Relaxed surfaces of MoN4Si2F2Fe (Cm)

Miller indices refer to the conventional cell with roughly a = 5.1 Å, b = 2.9 Å, c = 14.6 Å, beta = 90.2°. A slab's termination, or an adsorbate's site, needn't be the most stable one. Unless it was free, the lattice is the bulk crystal's, which may come from another functional.

A (001) slab (8 F, 4 Fe, 4 Mo, 16 N and 8 Si atoms), relaxed in r2SCAN+rVV10 with the first 12 atoms held:
40
Lattice="2.9083 0 0 0 10.0096 0 0 0 26.7551" pbc="T T F"
N 0 1.799 11.993
N 1.454 4.301 11.991
N 0 6.804 11.993
N 1.454 9.306 11.991
Si 0 1.803 13.735
Si 1.454 4.306 13.73
Si 0 6.808 13.735
Si 1.454 9.311 13.73
N 1.454 0.97 14.21
N 0 3.477 14.214
N 1.454 5.975 14.21
N 0 8.481 14.214
N 1.454 0.972 7.285
N 0 3.475 7.285
N 1.454 5.977 7.285
N 0 8.48 7.285
Si 0 1.803 7.777
Si 1.454 4.306 7.777
Si 0 6.808 7.777
Si 1.454 9.31 7.777
N 0 1.799 9.513
N 1.454 4.301 9.512
N 0 6.804 9.513
N 1.454 9.306 9.512
Mo 0 0.129 10.753
Mo 1.454 2.631 10.753
Mo 0 5.134 10.753
Mo 1.454 7.636 10.753
F 2.908 1.787 16.733
F 2.908 6.792 16.733
F 1.454 4.289 17.139
F 1.454 9.294 17.139
Fe 1.454 1.259 18.035
Fe 1.454 6.263 18.035
Fe 2.908 3.346 18.193
Fe 2.908 8.351 18.193
F 2.908 0.31 19.068
F 2.908 5.315 19.068
F 1.454 2.815 19.49
F 1.454 7.82 19.49
